Relaxed structures from a DFT study of the gas-phase reaction Ru(EtCp)2 + Si(NH2)4 → Ru(NHSi(NH2)3)(EtCp) + EtCpH; second reactant: a molecular model of an amino group, surface modeled: silicon nitride, EtCpH: 1-ethylcyclopentadiene

They can include metastable forms and fragments. Learned potentials proposed many of the starting structures.

A free molecule (7 C, 16 H, 4 N, 1 Ru and 1 Si atoms, singlet), relaxed in ωB97X-D3(BJ):
29
pbc="F F F"
Ru 0.108 0.528 -0.584
C -2.676 -1.046 1.074
H -1.637 -1.189 1.411
H -2.865 -1.759 0.256
H -3.356 -1.302 1.902
C -2.888 0.397 0.619
H -3.937 0.538 0.299
H -2.73 1.082 1.468
C -1.982 0.824 -0.504
C -1.646 0.05 -1.683
H -2 -0.956 -1.906
C -0.811 0.845 -2.524
H -0.382 0.537 -3.477
C -0.57 2.084 -1.856
H 0.043 2.903 -2.232
C -1.324 2.085 -0.623
H -1.377 2.902 0.096
N 0.985 0.331 1.173
H 0.727 0.688 2.078
Si 2.342 -0.581 0.781
N 3.946 0.044 0.866
H 4.449 -0.073 1.733
H 4.135 0.956 0.476
N 1.923 -0.679 -0.956
H 2.574 -0.26 -1.607
H 1.694 -1.604 -1.296
N 2.429 -2.094 1.572
H 3.221 -2.712 1.508
H 1.604 -2.54 1.935

The products' complex (14 C, 26 H, 4 N, 1 Ru and 1 Si atoms, singlet), relaxed in ωB97X-D3(BJ):
46
pbc="F F F"
Ru -0.087 0.172 -1.171
C -3.104 -1.998 -0.996
H -2.541 -2.902 -1.28
H -4.135 -2.31 -0.766
H -2.645 -1.589 -0.084
C -3.082 -0.955 -2.112
H -3.665 -0.071 -1.804
H -3.589 -1.351 -3.01
C -1.699 -0.501 -2.498
C -1.295 0.85 -2.799
H -1.942 1.725 -2.723
C 0.07 0.852 -3.226
H 0.641 1.714 -3.569
C 0.515 -0.519 -3.197
H 1.511 -0.872 -3.467
C -0.563 -1.33 -2.765
H -0.511 -2.406 -2.597
C 1.834 1.964 3.717
H 2.214 1.779 4.734
H 2.593 1.604 3.002
H 1.739 3.053 3.587
C 0.498 1.262 3.491
H -0.235 1.591 4.251
H 0.609 0.174 3.658
C -0.097 1.458 2.127
C -1.356 0.737 1.702
H -2.225 1.151 2.249
C -1.475 1.069 0.227
H -2.469 1.087 -0.227
C -0.471 2.018 -0.106
H -0.599 2.828 -0.831
C 0.355 2.223 1.115
H 1.227 2.883 1.161
N 2.688 -1.54 1.715
H 2.248 -1.278 2.581
H 3.69 -1.603 1.788
Si 1.862 -1.31 0.231
N 0.203 -1.295 0.332
H -0.376 -2.118 0.34
H -1.295 -0.34 1.914
N 2.776 -2.27 -0.887
H 2.419 -2.389 -1.823
H 3.133 -3.15 -0.543
N 1.952 0.341 -0.47
H 2.657 0.478 -1.183
H 2.023 1.083 0.214
